Relaxed structures: R-3m Pt3Te4(0001) on P-3m1 Ti2O(0001)

4 cells of Pt3Te4(0001) on 7 of Ti2O(0001), with [2-1-10] along [5-4-10]; the film is strained by −2.4% and −2.4% in the plane and +4.0% along its normal. The learned potential PET-MAD placed the film on the substrate, for up to three pairs of terminations. DFT then relaxed up to 6 Å on each side of the interface, with the rest of the substrate held and the rest of the film rigid, and the same atoms of each slab alone.

The interface (21 O, 12 Pt, 16 Te and 42 Ti atoms), relaxed in r2SCAN+rVV10:
91
Lattice="-1.4741 7.6595 0 -5.8963 -5.1063 0 0 0 38.4" pbc="T T F"
O -4.423 -2.55 6.717
O -5.898 0.003 6.717
O -2.949 0.003 6.717
O -0.001 0.003 6.717
O -4.423 2.556 6.717
O -1.475 2.556 6.717
O -2.949 5.109 6.717
Ti -5.897 -3.401 7.604
Ti -4.423 -0.848 7.604
Ti -1.475 -0.848 7.604
Ti -5.897 1.705 7.604
Ti -2.949 1.705 7.604
Ti -4.423 4.258 7.604
Ti -1.475 4.258 7.604
Ti -5.896 -1.703 9.952
Ti -2.948 -1.703 9.952
Ti -4.422 0.85 9.952
Ti -1.474 0.85 9.952
Ti -5.896 3.403 9.952
Ti -2.948 3.403 9.952
Ti -1.474 5.956 9.952
O -4.422 -2.553 11.215
O -5.896 0 11.215
O -2.948 0 11.215
O 0 0 11.215
O -4.422 2.553 11.215
O -1.474 2.553 11.215
O -2.948 5.106 11.215
Ti -5.896 -3.404 12.512
Ti -4.422 -0.851 12.512
Ti -1.474 -0.851 12.512
Ti -5.896 1.702 12.512
Ti -2.948 1.702 12.512
Ti -4.422 4.255 12.512
Ti -1.474 4.255 12.512
Ti -5.901 -1.692 14.74
Ti -2.952 -1.7 14.733
Ti -4.431 0.843 14.74
Ti -1.475 0.85 14.735
Ti -5.899 3.4 14.733
Ti -2.946 3.405 14.733
Ti -1.465 5.954 14.74
O -4.423 -2.535 16.022
O -2.974 -0.022 16.018
O -7.342 2.542 16.019
O -4.442 2.545 16.02
O -1.481 2.583 16.018
O -2.935 5.094 16.02
O -5.898 -0.001 16.088
Ti -5.893 -3.385 17.265
Ti -1.462 -0.868 17.261
Ti -2.973 1.696 17.259
Ti -4.425 4.254 17.296
Ti -4.418 -0.893 17.418
Ti -5.864 1.727 17.419
Ti -1.517 4.271 17.415
Ti -1.485 0.846 19.254
Ti -2.749 -1.768 19.534
Ti -3.106 3.258 19.531
Ti -5.942 3.606 19.535
Ti -6.116 -1.632 19.666
Ti -4.373 0.623 19.679
Ti -1.31 6.109 19.673
Te -4.419 -1.675 21.786
Te -1.491 0.846 21.818
Te -5.211 2.118 21.791
Te -2.2 4.645 21.785
Pt -3.69 0.429 23.248
Pt -0.748 2.958 23.25
Pt -4.435 4.249 23.233
Pt -1.504 6.805 23.247
Pt -5.169 -3.848 24.725
Pt -2.237 -1.28 24.725
Pt -5.911 -0.005 24.737
Pt -2.955 2.555 24.726
Te -4.443 -1.717 26.007
Te -1.488 0.846 26.003
Te -5.163 2.122 26.01
Te -2.232 4.684 26.008
Te -3.701 0.417 28.808
Te -0.753 2.971 28.808
Te -4.438 4.247 28.808
Te -1.49 6.8 28.808
Pt -5.174 -3.84 30.248
Pt -2.225 -1.286 30.248
Pt -5.911 -0.01 30.248
Pt -2.962 2.543 30.248
Te -4.436 -1.711 31.711
Te -1.488 0.842 31.711
Te -5.173 2.119 31.711
Te -2.225 4.672 31.711

The strained slab of R-3m Pt3Te4(0001) alone (12 Pt and 16 Te atoms), relaxed in r2SCAN+rVV10:
28
Lattice="-1.4741 7.6595 0 -5.8963 -5.1063 0 0 0 23.04" pbc="T T F"
Te -4.444 -1.718 6.661
Te -1.496 0.836 6.661
Te -5.181 2.112 6.661
Te -2.233 4.665 6.661
Pt -3.707 0.411 7.945
Pt -0.759 2.965 7.945
Pt -4.444 4.241 7.945
Pt -1.496 6.794 7.945
Pt -5.179 -3.837 9.455
Pt -2.23 -1.283 9.455
Pt -5.916 -0.007 9.454
Pt -2.967 2.546 9.455
Te -4.441 -1.709 10.739
Te -1.493 0.844 10.739
Te -5.178 2.121 10.739
Te -2.23 4.674 10.739
Te -3.706 0.416 13.502
Te -0.758 2.97 13.502
Te -4.443 4.246 13.502
Te -1.495 6.799 13.502
Pt -5.178 -3.841 14.942
Pt -2.23 -1.287 14.942
Pt -5.915 -0.011 14.942
Pt -2.967 2.542 14.942
Te -4.441 -1.712 16.405
Te -1.493 0.841 16.405
Te -5.178 2.118 16.405
Te -2.23 4.671 16.405

The interface (21 O, 12 Pt, 16 Te and 42 Ti atoms), relaxed in r2SCAN+rVV10:
91
Lattice="-1.4741 7.6595 0 -5.8963 -5.1063 0 0 0 38.4" pbc="T T F"
O -4.423 -2.55 6.789
O -5.898 0.003 6.789
O -2.949 0.003 6.789
O -0.001 0.003 6.789
O -4.423 2.556 6.789
O -1.475 2.556 6.789
O -2.949 5.109 6.789
Ti -5.897 -3.401 7.675
Ti -4.423 -0.848 7.675
Ti -1.475 -0.848 7.675
Ti -5.897 1.705 7.675
Ti -2.949 1.705 7.675
Ti -4.423 4.258 7.675
Ti -1.475 4.258 7.675
Ti -5.896 -1.703 10.024
Ti -2.948 -1.703 10.024
Ti -4.422 0.85 10.024
Ti -1.474 0.85 10.024
Ti -5.896 3.403 10.024
Ti -2.948 3.403 10.024
Ti -1.474 5.956 10.024
O -4.422 -2.553 11.287
O -5.896 0 11.287
O -2.948 0 11.287
O 0 0 11.287
O -4.422 2.553 11.287
O -1.474 2.553 11.287
O -2.948 5.106 11.287
Ti -5.896 -3.404 12.584
Ti -4.422 -0.851 12.584
Ti -1.474 -0.851 12.584
Ti -5.896 1.702 12.584
Ti -2.948 1.702 12.584
Ti -4.422 4.255 12.584
Ti -1.474 4.255 12.584
Ti -5.902 -1.71 14.81
Ti -2.948 -1.703 14.808
Ti -4.417 0.851 14.805
Ti -1.478 0.859 14.81
Ti -5.899 3.408 14.804
Ti -2.939 3.402 14.81
Ti -1.476 5.952 14.804
O -4.443 -2.571 16.096
O -5.908 -0.017 16.091
O -2.955 0.026 16.097
O -0.006 0.017 16.089
O -4.403 2.548 16.09
O -2.922 5.096 16.096
O -1.475 2.553 16.157
Ti -5.897 1.7 17.341
Ti -4.44 -0.863 17.36
Ti -1.473 -0.832 17.352
Ti -4.407 4.243 17.352
Ti -5.899 -3.446 17.483
Ti -2.983 1.721 17.487
Ti -1.442 4.274 17.486
Ti -2.938 -1.707 19.403
Ti -4.574 0.732 19.574
Ti -5.722 3.336 19.567
Ti -1.504 6.146 19.574
Ti -5.845 -1.894 19.736
Ti -1.672 0.891 19.742
Ti -2.816 3.553 19.747
Te -5.828 -4.217 21.88
Te -6.704 -0.396 21.88
Te -3.673 2.036 21.886
Te -2.95 -1.714 22.014
Pt -5.173 -2.077 23.536
Pt -2.151 0.405 23.53
Pt -5.89 1.698 23.527
Pt -2.983 4.21 23.533
Te -4.372 0.03 24.941
Te -5.203 3.847 24.943
Te -2.198 6.327 24.941
Te -1.469 2.55 24.964
Te -5.889 -4.245 27.589
Te -2.941 -1.692 27.589
Te -6.626 -0.415 27.589
Te -3.678 2.138 27.589
Pt -5.152 -2.118 28.885
Pt -2.204 0.435 28.885
Pt -5.889 1.712 28.885
Pt -2.941 4.265 28.885
Pt -4.415 0.009 30.392
Pt -1.466 2.562 30.392
Pt -5.152 3.839 30.392
Pt -2.204 6.392 30.392
Te -5.888 -4.246 31.676
Te -2.94 -1.693 31.676
Te -6.625 -0.417 31.676
Te -3.677 2.137 31.676

The strained slab of R-3m Pt3Te4(0001) alone (12 Pt and 16 Te atoms), relaxed in r2SCAN+rVV10:
28
Lattice="-1.4741 7.6595 0 -5.8963 -5.1063 0 0 0 23.04" pbc="T T F"
Te -5.892 -4.263 6.693
Te -2.944 -1.711 6.692
Te -6.629 -0.434 6.691
Te -3.681 2.119 6.692
Pt -5.154 -2.134 8.136
Pt -2.206 0.418 8.136
Pt -5.891 1.695 8.136
Pt -2.943 4.249 8.136
Te -4.417 -0.006 9.558
Te -1.469 2.546 9.558
Te -5.154 3.823 9.557
Te -2.206 6.376 9.558
Te -5.884 -4.26 12.316
Te -2.936 -1.707 12.316
Te -6.621 -0.43 12.316
Te -3.673 2.123 12.316
Pt -5.147 -2.133 13.612
Pt -2.199 0.42 13.612
Pt -5.884 1.697 13.612
Pt -2.936 4.25 13.612
Pt -4.41 -0.006 15.119
Pt -1.462 2.547 15.119
Pt -5.147 3.824 15.119
Pt -2.199 6.377 15.119
Te -5.884 -4.261 16.403
Te -2.936 -1.708 16.403
Te -6.621 -0.431 16.403
Te -3.673 2.122 16.403
